Relaxed structures: Fd-3m YPt2(110) on P63/mmc K3Sb(0001)

4 cells of YPt2(110) on 5 of K3Sb(0001), with [1-10] along [1-100]; the film is strained by −1.2% and −3.2% in the plane and +2.0% along its normal. The learned potential PET-MAD placed the film on the substrate, for up to three pairs of terminations. DFT then relaxed up to 6 Å on each side of the interface, with the rest of the substrate held and the rest of the film rigid, and the same atoms of each slab alone.

The interface (75 K, 80 Pt, 25 Sb and 40 Y atoms), relaxed in r2SCAN+rVV10:
220
Lattice="0 10.4444 0 -15.0752 -5.2222 0 0 0 51.84" pbc="T T F"
K -15.072 -1.74 6.54
K -9.042 -1.74 6.54
K -12.057 3.482 6.54
K -6.027 3.482 6.54
K -3.012 8.704 6.54
Sb -12.052 -3.476 8.273
K -12.056 -0.003 8.327
K -6.026 -0.003 8.327
Sb -15.067 1.746 8.273
Sb -9.037 1.746 8.273
Sb -3.007 1.746 8.273
K -15.071 5.22 8.327
K -9.041 5.22 8.327
K -3.011 5.22 8.327
Sb -6.022 6.968 8.273
K -9.054 -1.745 10.11
K -12.069 3.477 10.11
K -6.039 3.477 10.11
K -0.009 3.477 10.11
K -3.024 8.699 10.11
K -12.06 -3.482 11.884
K -9.045 1.741 11.884
K -3.015 1.741 11.884
K -6.03 6.963 11.884
K 0 6.963 11.884
Sb -9.045 -1.741 13.669
K -12.06 0 13.669
K -6.03 0 13.669
K 0 0 13.669
Sb -12.06 3.482 13.669
Sb -6.03 3.482 13.669
Sb 0 3.482 13.669
K -9.045 5.222 13.669
K -3.015 5.222 13.669
Sb -3.015 8.704 13.669
K -12.06 -3.482 15.455
K -9.045 1.741 15.455
K -3.015 1.741 15.455
K -6.03 6.963 15.455
K 0 6.963 15.455
K -9.045 -1.741 17.23
K -12.06 3.482 17.23
K -6.03 3.482 17.23
K 0 3.482 17.23
K -3.015 8.704 17.23
Sb -12.06 -3.482 19.015
K -12.06 0 19.015
K -6.03 0 19.015
K 0 0 19.015
Sb -9.045 1.741 19.015
Sb -3.015 1.741 19.015
K -9.045 5.222 19.015
K -3.015 5.222 19.015
Sb -6.03 6.963 19.015
Sb 0 6.963 19.015
K -9.045 -1.741 20.801
K -12.06 3.482 20.801
K -6.03 3.482 20.801
K 0 3.482 20.801
K -3.015 8.704 20.801
K -12.06 -3.482 22.576
K -9.045 1.741 22.576
K -3.015 1.741 22.576
K -6.03 6.963 22.576
K 0 6.963 22.576
Sb -9.045 -1.741 24.362
K -12.06 0 24.362
K -6.03 0 24.362
K 0 0 24.362
Sb -12.06 3.482 24.362
Sb -6.03 3.482 24.362
Sb 0 3.482 24.362
K -9.045 5.222 24.362
K -3.015 5.222 24.362
Sb -3.015 8.704 24.362
K -12.06 -3.482 26.147
K -9.045 1.741 26.147
K -3.015 1.741 26.147
K -6.03 6.963 26.147
K 0 6.963 26.147
K -14.952 -1.413 27.849
K -8.394 -1.263 27.892
K -12.218 3.117 27.892
K -3.248 8.751 28.032
K -6.01 2.96 28.114
K -9.249 5.432 28.866
Sb -9.078 1.832 29.28
Sb -14.705 1.638 30.002
Sb -6.022 7.256 30.021
K -11.764 -0.495 30.283
K -3.774 4.767 30.391
K -0.047 10.409 30.994
K -6.921 0.153 31.198
K -11.464 2.927 31.164
K -2.718 7.972 31.249
Sb -11.793 -4.041 31.254
Sb -3.781 1.472 31.362
K -0.626 3.676 31.374
K -7.647 4.196 31.405
K -8.864 -2.381 31.543
Pt -14.133 2.357 32.515
Pt -5.802 7.72 32.87
Pt -13.248 -2.645 33.026
Pt -5.575 2.548 33.085
Pt -10.129 0.127 33.21
Pt -2.509 0.07 33.171
Pt -10.161 5.286 33.158
Pt -2.609 5.309 33.288
Y -12.9 0.177 33.78
Y -12.85 5.084 34.017
Y -5.248 5.263 34.158
Pt -7.793 -1.288 34.34
Y -5.136 -0.047 34.272
Pt -0.386 9.118 34.343
Pt -7.815 1.321 34.392
Pt -0.322 1.301 34.397
Y -3.029 2.661 34.412
Pt -7.825 3.935 34.443
Pt -0.215 3.918 34.435
Pt -7.987 6.569 34.405
Y -10.76 -2.521 34.469
Y -10.528 2.579 34.531
Y -3.126 7.814 34.547
Pt -0.468 6.534 34.551
Pt -13.366 2.584 35.463
Pt -5.947 7.762 35.665
Pt -13.476 -2.704 35.751
Pt -9.578 -0.064 35.842
Pt -2.113 -0.049 35.834
Pt -5.972 2.594 35.78
Pt -9.696 5.16 35.817
Pt -2.105 5.048 35.906
Y -14.26 -0.016 37.007
Y -8.799 -2.651 37.149
Pt -11.627 -1.29 37.139
Pt -4.154 -1.238 37.105
Y -6.836 -0.034 37.128
Pt -11.533 1.325 37.099
Pt -3.983 1.375 37.129
Pt -11.662 3.932 37.114
Y -14.316 5.175 37.057
Y -6.829 5.226 37.111
Pt -3.958 6.595 37.125
Pt -11.539 -3.899 37.182
Y -8.754 2.587 37.232
Y -1.217 2.567 37.2
Pt -4.169 3.986 37.187
Y -1.223 7.794 37.216
Pt -13.494 -2.672 38.512
Pt -9.729 -0.064 38.512
Pt -2.191 -0.064 38.512
Pt -13.494 2.55 38.512
Pt -5.956 2.55 38.512
Pt -9.729 5.158 38.512
Pt -2.191 5.158 38.512
Pt -5.956 7.772 38.512
Y -10.642 -2.679 39.889
Pt -7.846 -1.373 39.889
Y -12.584 -0.065 39.888
Y -5.046 -0.064 39.888
Pt -7.839 1.239 39.884
Pt -0.302 1.239 39.884
Y -10.642 2.544 39.889
Y -3.104 2.544 39.889
Pt -7.846 3.849 39.889
Pt -0.308 3.849 39.889
Y -12.584 5.158 39.888
Y -5.046 5.158 39.888
Pt -7.839 6.461 39.884
Pt -0.302 6.461 39.884
Y -3.104 7.766 39.889
Pt -0.308 9.072 39.889
Pt -13.509 -2.674 41.271
Pt -9.712 -0.06 41.274
Pt -2.174 -0.06 41.274
Pt -13.509 2.548 41.271
Pt -5.971 2.548 41.271
Pt -9.712 5.162 41.274
Pt -2.174 5.162 41.274
Pt -5.971 7.77 41.271
Y -8.829 -2.675 42.526
Y -14.398 -0.064 42.526
Y -6.86 -0.064 42.526
Y -8.829 2.547 42.526
Y -1.292 2.547 42.526
Y -14.398 5.158 42.526
Y -6.86 5.158 42.526
Y -1.292 7.769 42.526
Pt -11.613 -3.979 42.589
Pt -11.61 -1.368 42.587
Pt -4.072 -1.368 42.587
Pt -11.613 1.243 42.589
Pt -4.075 1.243 42.589
Pt -11.61 3.855 42.587
Pt -4.072 3.855 42.587
Pt -4.075 6.466 42.589
Pt -13.205 -2.674 44.296
Pt -10.035 -0.062 44.313
Pt -2.498 -0.062 44.313
Pt -13.205 2.548 44.296
Pt -5.668 2.548 44.296
Pt -10.035 5.16 44.313
Pt -2.498 5.16 44.313
Pt -5.668 7.77 44.296
Pt -7.848 -1.367 44.949
Pt -7.849 1.244 44.949
Pt -0.312 1.244 44.949
Pt -7.848 3.855 44.949
Pt -0.31 3.855 44.949
Pt -7.849 6.466 44.949
Pt -0.312 6.466 44.949
Pt -0.31 9.078 44.949
Y -10.508 -2.673 45.346
Y -12.73 -0.064 45.345
Y -5.192 -0.064 45.345
Y -10.508 2.549 45.346
Y -2.97 2.549 45.346
Y -12.73 5.158 45.345
Y -5.192 5.158 45.345
Y -2.97 7.771 45.346

The strained slab of Fd-3m YPt2(110) alone (80 Pt and 40 Y atoms), relaxed in r2SCAN+rVV10:
120
Lattice="0 10.4444 0 -15.0752 -5.2222 0 0 0 25.6" pbc="T T F"
Pt -13.122 -2.615 6.726
Pt -10.091 -0.006 6.725
Pt -2.553 -0.006 6.726
Pt -13.122 2.608 6.726
Pt -5.584 2.608 6.727
Pt -10.091 5.216 6.726
Pt -2.554 5.216 6.726
Pt -5.584 7.83 6.727
Y -10.526 -2.618 7.787
Y -12.686 -0.006 7.788
Y -5.149 -0.006 7.789
Y -10.526 2.604 7.787
Y -2.988 2.604 7.789
Y -12.685 5.216 7.79
Y -5.149 5.217 7.79
Y -2.987 7.826 7.788
Pt -7.829 -1.318 7.923
Pt -7.846 1.294 7.909
Pt -0.307 1.292 7.912
Pt -7.829 3.905 7.923
Pt -0.292 3.904 7.922
Pt -7.846 6.516 7.909
Pt -0.307 6.515 7.911
Pt -0.291 9.126 7.922
Pt -13.576 -2.644 9.345
Pt -9.636 -0.021 9.344
Pt -2.099 -0.024 9.345
Pt -13.576 2.578 9.345
Pt -6.038 2.575 9.346
Pt -9.637 5.2 9.344
Pt -2.099 5.199 9.345
Pt -6.039 7.797 9.346
Pt -11.555 -3.869 10.642
Pt -11.656 -1.258 10.629
Pt -4.138 -1.232 10.629
Pt -11.555 1.354 10.642
Pt -3.999 1.38 10.642
Pt -11.657 3.964 10.628
Pt -4.138 3.991 10.629
Pt -3.999 6.602 10.642
Y -8.825 -2.611 10.669
Y -14.389 -0.001 10.668
Y -6.855 0.002 10.668
Y -8.824 2.611 10.67
Y -1.283 2.614 10.671
Y -14.389 5.221 10.669
Y -6.855 5.224 10.669
Y -1.283 7.836 10.67
Pt -13.488 -2.634 12.035
Pt -9.723 -0.025 12.035
Pt -2.185 -0.025 12.035
Pt -13.488 2.588 12.035
Pt -5.95 2.588 12.035
Pt -9.723 5.197 12.035
Pt -2.185 5.197 12.035
Pt -5.95 7.81 12.035
Y -10.636 -2.64 13.412
Pt -7.84 -1.334 13.413
Y -12.578 -0.026 13.411
Y -5.04 -0.026 13.411
Pt -7.833 1.278 13.407
Pt -0.295 1.278 13.407
Y -10.636 2.582 13.412
Y -3.098 2.582 13.412
Pt -7.84 3.888 13.413
Pt -0.302 3.888 13.413
Y -12.578 5.196 13.411
Y -5.04 5.196 13.411
Pt -7.833 6.5 13.407
Pt -0.295 6.5 13.407
Y -3.098 7.804 13.412
Pt -0.302 9.11 13.413
Pt -13.503 -2.636 14.794
Pt -9.706 -0.022 14.797
Pt -2.168 -0.022 14.797
Pt -13.503 2.586 14.794
Pt -5.965 2.586 14.794
Pt -9.706 5.2 14.797
Pt -2.168 5.201 14.797
Pt -5.965 7.809 14.794
Y -8.823 -2.636 16.049
Y -14.392 -0.026 16.049
Y -6.854 -0.026 16.049
Y -8.823 2.586 16.049
Y -1.286 2.586 16.049
Y -14.392 5.196 16.049
Y -6.854 5.196 16.049
Y -1.286 7.808 16.049
Pt -11.607 -3.94 16.112
Pt -11.604 -1.329 16.11
Pt -4.066 -1.329 16.11
Pt -11.607 1.282 16.112
Pt -4.069 1.282 16.112
Pt -11.604 3.893 16.11
Pt -4.066 3.893 16.11
Pt -4.069 6.504 16.112
Pt -13.199 -2.636 17.819
Pt -10.029 -0.024 17.836
Pt -2.491 -0.024 17.836
Pt -13.199 2.586 17.819
Pt -5.661 2.586 17.819
Pt -10.029 5.199 17.836
Pt -2.491 5.199 17.836
Pt -5.661 7.809 17.819
Pt -7.842 -1.328 18.472
Pt -7.843 1.283 18.472
Pt -0.306 1.283 18.472
Pt -7.842 3.894 18.472
Pt -0.304 3.894 18.472
Pt -7.843 6.505 18.472
Pt -0.306 6.505 18.472
Pt -0.304 9.116 18.472
Y -10.502 -2.635 18.869
Y -12.724 -0.025 18.868
Y -5.186 -0.025 18.868
Y -10.502 2.588 18.869
Y -2.964 2.588 18.869
Y -12.724 5.197 18.868
Y -5.186 5.197 18.868
Y -2.964 7.81 18.869

The interface (75 K, 80 Pt, 25 Sb and 40 Y atoms), relaxed in r2SCAN+rVV10:
220
Lattice="0 10.4444 0 -15.0752 -5.2222 0 0 0 53.76" pbc="T T F"
K -15.072 -1.74 7.289
K -9.042 -1.74 7.289
K -12.057 3.482 7.289
K -6.027 3.482 7.289
K -3.012 8.704 7.289
Sb -12.052 -3.476 9.022
Sb -15.067 1.746 9.022
Sb -9.037 1.746 9.022
Sb -3.007 1.746 9.022
Sb -6.022 6.968 9.022
K -12.056 -0.003 9.076
K -6.026 -0.003 9.076
K -15.071 5.22 9.076
K -9.041 5.22 9.076
K -3.011 5.22 9.076
K -9.054 -1.745 10.859
K -12.069 3.477 10.859
K -6.039 3.477 10.859
K -0.009 3.477 10.859
K -3.024 8.699 10.859
K -12.06 -3.482 12.633
K -9.045 1.741 12.633
K -3.015 1.741 12.633
K -6.03 6.963 12.633
K 0 6.963 12.633
Sb -9.045 -1.741 14.418
K -12.06 0 14.418
K -6.03 0 14.418
K 0 0 14.418
Sb -12.06 3.482 14.418
Sb -6.03 3.482 14.418
Sb 0 3.482 14.418
K -9.045 5.222 14.418
K -3.015 5.222 14.418
Sb -3.015 8.704 14.418
K -12.06 -3.482 16.204
K -9.045 1.741 16.204
K -3.015 1.741 16.204
K -6.03 6.963 16.204
K 0 6.963 16.204
K -9.045 -1.741 17.979
K -12.06 3.482 17.979
K -6.03 3.482 17.979
K 0 3.482 17.979
K -3.015 8.704 17.979
Sb -12.06 -3.482 19.765
K -12.06 0 19.765
K -6.03 0 19.765
K 0 0 19.765
Sb -9.045 1.741 19.765
Sb -3.015 1.741 19.765
K -9.045 5.222 19.765
K -3.015 5.222 19.765
Sb -6.03 6.963 19.765
Sb 0 6.963 19.765
K -9.045 -1.741 21.55
K -12.06 3.482 21.55
K -6.03 3.482 21.55
K 0 3.482 21.55
K -3.015 8.704 21.55
K -12.06 -3.482 23.326
K -9.045 1.741 23.326
K -3.015 1.741 23.326
K -6.03 6.963 23.326
K 0 6.963 23.326
Sb -9.045 -1.741 25.111
K -12.06 0 25.111
K -6.03 0 25.111
K 0 0 25.111
Sb -12.06 3.482 25.111
Sb -6.03 3.482 25.111
Sb 0 3.482 25.111
K -9.045 5.222 25.111
K -3.015 5.222 25.111
Sb -3.015 8.704 25.111
K -12.06 -3.482 26.896
K -9.045 1.741 26.896
K -3.015 1.741 26.896
K -6.03 6.963 26.896
K 0 6.963 26.896
K -3.293 8.562 28.501
K -5.908 3.549 28.587
K -0.034 3.799 28.59
K -9.117 -1.79 28.673
K -11.859 3.298 28.836
K -0.012 0.158 29.236
Sb -0.121 7.058 30.264
Sb -11.942 -3.476 30.374
Sb -3.028 1.866 30.419
K -2.931 5.246 30.497
Sb -5.756 7.011 30.576
K -12.383 -0.078 30.873
Sb -9.402 1.656 30.981
K -9.128 5.168 31.093
K -5.936 0.074 31.259
K -2.498 9.18 31.468
K -6.143 3.771 31.854
K -13.318 4.164 31.89
K -14.92 -2.031 31.972
K -8.509 -1.722 31.956
Pt -11.395 -3.664 33.084
Pt -11.277 1.625 33.122
Pt -3.729 1.598 33.056
Pt -4.216 6.751 33.105
Y -1.02 6.746 33.568
Y -8.699 1.535 34.062
Pt -13.654 0.202 34.371
Y -3.424 4.253 34.383
Y -11.052 -1.111 34.453
Pt -6.175 0.177 34.523
Y -10.967 4.097 34.538
Y -1.442 1.434 34.591
Pt -13.595 2.823 34.599
Y -3.515 9.131 34.581
Pt -6.049 2.797 34.693
Pt -6.282 5.399 34.654
Y -8.973 6.686 34.668
Pt -6.269 8.024 34.691
Pt -13.737 -2.388 34.796
Pt -13.846 5.427 34.753
Pt -0.794 4.306 35.315
Pt -8.353 -1.005 35.44
Pt -0.819 9.089 35.371
Pt -8.273 3.96 35.538
Pt -4.161 1.344 35.747
Pt -11.733 -3.796 35.785
Pt -11.777 1.383 35.816
Pt -4.283 6.642 35.844
Y -14.862 1.459 36.915
Y -7.22 1.463 37.116
Pt -2.34 2.819 37.051
Pt -9.886 -2.438 37.169
Pt -2.24 0.191 37.193
Pt -9.979 2.775 37.23
Y -5.152 4.016 37.233
Pt -9.857 5.379 37.216
Pt -2.377 5.41 37.242
Pt -2.479 8.043 37.245
Y -14.636 -3.762 37.263
Y -12.753 -1.127 37.269
Y -5.242 -1.125 37.27
Pt -9.921 0.159 37.286
Y -12.763 4.023 37.274
Y -7.065 6.653 37.263
Pt -11.805 -3.771 38.504
Pt -7.96 -1.176 38.477
Pt -11.851 1.447 38.526
Pt -4.236 1.457 38.491
Pt -7.97 4.021 38.489
Pt -0.445 4.049 38.478
Pt -4.297 6.655 38.538
Pt -0.421 9.22 38.473
Pt -13.672 -2.486 39.926
Y -10.872 -1.178 39.924
Pt -13.665 0.125 39.921
Pt -6.128 0.125 39.921
Y -8.93 1.43 39.926
Y -1.392 1.43 39.926
Pt -13.672 2.736 39.926
Pt -6.134 2.736 39.926
Y -10.872 4.044 39.924
Y -3.334 4.044 39.924
Pt -13.665 5.348 39.921
Pt -6.128 5.348 39.921
Y -8.93 6.652 39.926
Y -1.392 6.652 39.926
Pt -6.134 7.958 39.926
Y -3.334 9.266 39.924
Pt -11.747 -3.787 41.218
Pt -11.747 1.435 41.218
Pt -4.209 1.435 41.218
Pt -4.209 6.657 41.218
Pt -7.956 -1.173 41.365
Pt -7.956 4.05 41.365
Pt -0.418 4.05 41.365
Pt -0.418 9.272 41.365
Pt -9.887 -2.491 42.62
Y -12.723 -1.18 42.595
Y -5.185 -1.18 42.595
Pt -9.907 0.115 42.621
Pt -2.369 0.115 42.621
Pt -9.887 2.731 42.62
Pt -2.349 2.731 42.62
Y -12.723 4.042 42.595
Y -5.185 4.042 42.595
Pt -9.907 5.338 42.621
Pt -2.369 5.338 42.621
Pt -2.349 7.953 42.62
Y -14.709 -3.791 42.665
Y -14.709 1.431 42.665
Y -7.171 1.431 42.665
Y -7.171 6.653 42.665
Pt -11.832 -3.785 43.894
Pt -11.832 1.437 43.894
Pt -4.294 1.437 43.894
Pt -4.294 6.659 43.894
Pt -8.381 -1.175 44.396
Pt -8.381 4.047 44.396
Pt -0.843 4.047 44.396
Pt -0.843 9.27 44.396
Pt -13.748 0.117 45.147
Pt -6.21 0.117 45.147
Pt -13.748 5.339 45.147
Pt -6.21 5.339 45.147
Pt -13.752 -2.473 45.15
Pt -13.752 2.749 45.15
Pt -6.215 2.749 45.15
Pt -6.215 7.971 45.15
Y -11.072 -1.179 45.518
Y -3.535 -1.179 45.518
Y -11.072 4.043 45.518
Y -3.535 4.043 45.518
Y -8.849 1.432 45.588
Y -1.312 1.431 45.588
Y -8.849 6.654 45.588
Y -1.312 6.654 45.588
Pt -11.462 -3.791 46.506
Pt -11.462 1.431 46.506
Pt -3.925 1.431 46.506
Pt -3.925 6.653 46.506

The strained slab of Fd-3m YPt2(110) alone (80 Pt and 40 Y atoms), relaxed in r2SCAN+rVV10:
120
Lattice="0 10.4444 0 -15.0752 -5.2222 0 0 0 26.88" pbc="T T F"
Pt -11.459 -3.748 6.87
Pt -11.464 1.475 6.869
Pt -3.925 1.468 6.861
Pt -3.928 6.689 6.869
Y -1.304 1.468 7.728
Y -8.85 1.481 7.769
Y -8.861 6.701 7.805
Y -1.338 6.69 7.822
Y -11.056 -1.129 7.921
Y -3.519 -1.137 7.911
Y -11.057 4.082 7.923
Y -3.518 4.071 7.913
Pt -13.735 -2.423 8.19
Pt -13.776 0.167 8.211
Pt -6.228 0.164 8.18
Pt -13.753 2.799 8.214
Pt -6.196 2.797 8.211
Pt -13.758 5.389 8.189
Pt -6.234 5.386 8.19
Pt -6.204 8.02 8.22
Pt -8.376 -1.124 8.968
Pt -8.374 4.077 8.969
Pt -0.842 4.051 8.957
Pt -0.844 9.325 8.956
Pt -11.854 -3.754 9.463
Pt -4.314 1.437 9.46
Pt -11.856 1.468 9.464
Pt -4.316 6.663 9.46
Y -14.727 -3.774 10.694
Pt -9.801 -2.596 10.71
Y -14.705 1.447 10.725
Y -7.164 1.421 10.709
Pt -9.807 2.625 10.719
Pt -2.37 2.751 10.73
Pt -10.015 5.232 10.743
Pt -2.374 5.357 10.737
Y -7.158 6.644 10.722
Pt -2.355 7.972 10.709
Y -12.737 -1.177 10.803
Y -5.183 -1.171 10.801
Pt -10.02 0.009 10.752
Pt -2.387 0.134 10.762
Y -12.738 4.055 10.803
Y -5.183 4.051 10.801
Pt -7.972 -1.151 12.015
Pt -7.972 4.071 12.015
Pt -0.431 4.059 12.018
Pt -0.43 9.281 12.018
Pt -11.766 -3.742 12.115
Pt -11.77 1.48 12.115
Pt -4.242 1.464 12.116
Pt -4.227 6.687 12.115
Pt -13.674 -2.463 13.48
Y -10.874 -1.155 13.479
Y -3.336 -1.155 13.479
Pt -13.667 0.149 13.475
Pt -6.13 0.149 13.475
Y -8.932 1.453 13.48
Y -1.394 1.453 13.48
Pt -13.674 2.759 13.48
Pt -6.136 2.759 13.48
Y -10.874 4.067 13.479
Y -3.336 4.067 13.479
Pt -13.667 5.371 13.475
Pt -6.13 5.371 13.475
Y -8.932 6.676 13.48
Y -1.394 6.676 13.48
Pt -6.136 7.981 13.48
Pt -11.749 -3.764 14.772
Pt -11.749 1.459 14.772
Pt -4.211 1.459 14.772
Pt -4.211 6.681 14.772
Pt -7.958 -1.149 14.919
Pt -7.958 4.073 14.919
Pt -0.42 4.073 14.919
Pt -0.42 9.295 14.919
Y -12.725 -1.157 16.149
Y -5.187 -1.157 16.149
Y -12.725 4.065 16.149
Y -5.187 4.065 16.149
Y -14.71 -3.768 16.219
Pt -9.889 -2.468 16.174
Pt -9.909 0.139 16.175
Pt -2.371 0.139 16.175
Y -14.71 1.454 16.219
Y -7.173 1.455 16.219
Pt -9.889 2.754 16.174
Pt -2.351 2.754 16.174
Pt -9.909 5.361 16.175
Pt -2.371 5.361 16.175
Y -7.173 6.677 16.219
Pt -2.351 7.976 16.174
Pt -11.834 -3.762 17.448
Pt -11.834 1.46 17.448
Pt -4.296 1.46 17.448
Pt -4.296 6.682 17.448
Pt -8.382 -1.152 17.951
Pt -8.382 4.071 17.951
Pt -0.845 4.071 17.951
Pt -0.845 9.293 17.951
Pt -13.754 -2.45 18.704
Pt -13.75 0.14 18.701
Pt -6.212 0.14 18.701
Pt -13.754 2.772 18.704
Pt -6.216 2.772 18.704
Pt -13.75 5.362 18.701
Pt -6.212 5.362 18.701
Pt -6.216 7.995 18.704
Y -11.074 -1.156 19.072
Y -3.537 -1.156 19.072
Y -8.851 1.455 19.142
Y -1.313 1.455 19.142
Y -11.074 4.066 19.072
Y -3.537 4.066 19.072
Y -8.851 6.677 19.142
Y -1.313 6.677 19.142
Pt -11.464 -3.768 20.061
Pt -11.464 1.454 20.061
Pt -3.927 1.454 20.061
Pt -3.927 6.677 20.061

The interface (75 K, 80 Pt, 25 Sb and 40 Y atoms), relaxed in r2SCAN+rVV10:
220
Lattice="0 10.4444 0 -15.0752 -5.2222 0 0 0 53.76" pbc="T T F"
K -15.072 -1.74 7.177
K -9.042 -1.74 7.177
K -12.057 3.482 7.177
K -6.027 3.482 7.177
K -3.012 8.704 7.177
Sb -12.052 -3.476 8.91
Sb -15.067 1.746 8.91
Sb -9.037 1.746 8.91
Sb -3.007 1.746 8.91
Sb -6.022 6.968 8.91
K -12.056 -0.003 8.964
K -6.026 -0.003 8.964
K -15.071 5.22 8.964
K -9.041 5.22 8.964
K -3.011 5.22 8.964
K -9.054 -1.745 10.746
K -12.069 3.477 10.746
K -6.039 3.477 10.746
K -0.009 3.477 10.746
K -3.024 8.699 10.746
K -12.06 -3.482 12.521
K -9.045 1.741 12.521
K -3.015 1.741 12.521
K -6.03 6.963 12.521
K 0 6.963 12.521
Sb -9.045 -1.741 14.306
K -12.06 0 14.306
K -6.03 0 14.306
K 0 0 14.306
Sb -12.06 3.482 14.306
Sb -6.03 3.482 14.306
Sb 0 3.482 14.306
K -9.045 5.222 14.306
K -3.015 5.222 14.306
Sb -3.015 8.704 14.306
K -12.06 -3.482 16.091
K -9.045 1.741 16.091
K -3.015 1.741 16.091
K -6.03 6.963 16.091
K 0 6.963 16.091
K -9.045 -1.741 17.867
K -12.06 3.482 17.867
K -6.03 3.482 17.867
K 0 3.482 17.867
K -3.015 8.704 17.867
Sb -12.06 -3.482 19.652
K -12.06 0 19.652
K -6.03 0 19.652
K 0 0 19.652
Sb -9.045 1.741 19.652
Sb -3.015 1.741 19.652
K -9.045 5.222 19.652
K -3.015 5.222 19.652
Sb -6.03 6.963 19.652
Sb 0 6.963 19.652
K -9.045 -1.741 21.438
K -12.06 3.482 21.438
K -6.03 3.482 21.438
K 0 3.482 21.438
K -3.015 8.704 21.438
K -12.06 -3.482 23.213
K -9.045 1.741 23.213
K -3.015 1.741 23.213
K -6.03 6.963 23.213
K 0 6.963 23.213
Sb -9.045 -1.741 24.999
K -12.06 0 24.999
K -6.03 0 24.999
K 0 0 24.999
Sb -12.06 3.482 24.999
Sb -6.03 3.482 24.999
Sb 0 3.482 24.999
K -9.045 5.222 24.999
K -3.015 5.222 24.999
Sb -3.015 8.704 24.999
K -12.06 -3.482 26.784
K -9.045 1.741 26.784
K -3.015 1.741 26.784
K -6.03 6.963 26.784
K 0 6.963 26.784
K -14.464 -1.319 28.505
K -9.228 -1.468 28.616
K -12.028 2.957 28.574
K -6.033 3.313 28.654
K -3.207 8.577 28.896
K -0.151 0.233 29.669
Sb -15.015 1.771 29.923
K -9.306 5.117 30.125
Sb -12.062 -3.154 30.437
Sb -5.905 6.81 30.393
Sb -9.138 1.593 30.475
K -2.942 5.032 30.569
K -6.005 0.016 31.455
K -12.4 0.346 31.536
Sb -2.998 1.471 31.454
K -8.704 -2.361 31.819
K -6.708 3.72 32.02
K -12.908 4.326 31.978
K -0.212 3.282 32.067
K -1.299 8.289 32.407
Y -5.081 7.508 33.523
Y -9.229 0.661 33.599
Y -11.921 -2.666 33.676
Pt -7.077 -1.03 34.446
Y -4.074 2.831 34.425
Y -2.159 0.104 34.521
Pt -14.486 -3.8 34.68
Pt -6.671 1.568 34.683
Y -9.601 5.37 34.667
Pt -14.153 -1.159 34.775
Y -11.608 2.721 34.791
Pt -14.369 4.067 34.767
Y -2.092 5.618 34.793
Pt -14.078 1.404 34.914
Pt -6.854 4.183 34.937
Pt -9.513 -2.081 34.997
Pt -11.682 -0.079 34.964
Pt -7.288 6.853 34.961
Pt -4.787 -0.116 35.409
Pt -12.271 5.461 35.527
Pt -1.33 2.937 35.582
Pt -4.834 5.641 35.624
Pt -8.889 2.676 35.672
Pt -1.147 7.934 35.905
Pt -3.172 1.508 36.924
Y -13.12 -2.469 37.011
Y -8.063 0.09 36.951
Y -5.657 8.1 37.043
Pt -3.157 4.118 37.125
Pt -10.447 6.712 37.09
Pt -10.762 1.473 37.216
Pt -10.612 4.1 37.218
Pt -2.963 9.374 37.215
Pt -10.629 -1.129 37.35
Y -0.286 0.312 37.26
Y -5.904 2.692 37.275
Y -0.18 5.273 37.329
Y -13.5 2.814 37.362
Y -7.744 5.425 37.393
Pt -3.056 6.738 37.352
Pt -4.93 0.21 38.547
Pt -8.741 2.727 38.527
Pt -12.483 5.465 38.516
Pt -8.692 -2.436 38.557
Pt -12.543 0.167 38.569
Pt -1.303 2.751 38.563
Pt -4.978 5.383 38.554
Pt -1.21 8.031 38.641
Pt -14.393 -3.745 39.939
Y -11.594 -2.437 39.937
Pt -14.387 -1.133 39.933
Pt -6.849 -1.133 39.933
Y -9.652 0.171 39.938
Y -2.114 0.172 39.938
Pt -14.393 1.477 39.939
Pt -6.856 1.477 39.939
Y -11.594 2.786 39.937
Y -4.056 2.786 39.937
Pt -14.387 4.089 39.933
Pt -6.849 4.089 39.933
Y -9.652 5.394 39.938
Y -2.114 5.394 39.938
Pt -6.856 6.699 39.939
Y -4.056 8.008 39.937
Pt -8.735 -2.433 41.313
Pt -12.507 0.175 41.313
Pt -4.97 0.175 41.313
Pt -8.735 2.789 41.313
Pt -1.198 2.789 41.313
Pt -12.507 5.397 41.313
Pt -4.97 5.397 41.313
Pt -1.198 8.011 41.313
Y -13.409 -2.441 42.682
Pt -10.631 -1.144 42.685
Y -7.835 0.171 42.679
Y -0.298 0.171 42.679
Pt -10.611 1.468 42.678
Pt -3.073 1.469 42.678
Y -13.409 2.781 42.682
Y -5.871 2.781 42.682
Pt -10.631 4.079 42.685
Pt -3.094 4.079 42.685
Y -7.835 5.393 42.679
Y -0.298 5.393 42.679
Pt -10.611 6.691 42.678
Pt -3.073 6.691 42.678
Y -5.871 8.003 42.682
Pt -3.094 9.301 42.685
Pt -8.692 -2.439 43.988
Pt -12.551 0.179 43.983
Pt -5.013 0.179 43.983
Pt -8.692 2.783 43.988
Pt -1.155 2.783 43.988
Pt -12.551 5.401 43.983
Pt -5.013 5.401 43.983
Pt -1.155 8.005 43.988
Pt -14.398 -3.752 45.378
Pt -14.381 -1.141 45.371
Pt -6.843 -1.141 45.371
Pt -14.398 1.47 45.378
Pt -6.86 1.47 45.378
Pt -14.381 4.081 45.371
Pt -6.843 4.081 45.371
Pt -6.86 6.692 45.378
Y -11.707 -2.446 45.612
Y -9.537 0.166 45.613
Y -1.999 0.165 45.613
Y -11.707 2.776 45.612
Y -4.169 2.777 45.612
Y -9.537 5.388 45.613
Y -1.999 5.388 45.613
Y -4.169 7.999 45.612
Pt -9.077 -2.442 46.616
Pt -12.17 0.166 46.611
Pt -4.632 0.166 46.611
Pt -9.077 2.781 46.616
Pt -1.539 2.781 46.616
Pt -12.17 5.388 46.611
Pt -4.632 5.388 46.611
Pt -1.539 8.003 46.616
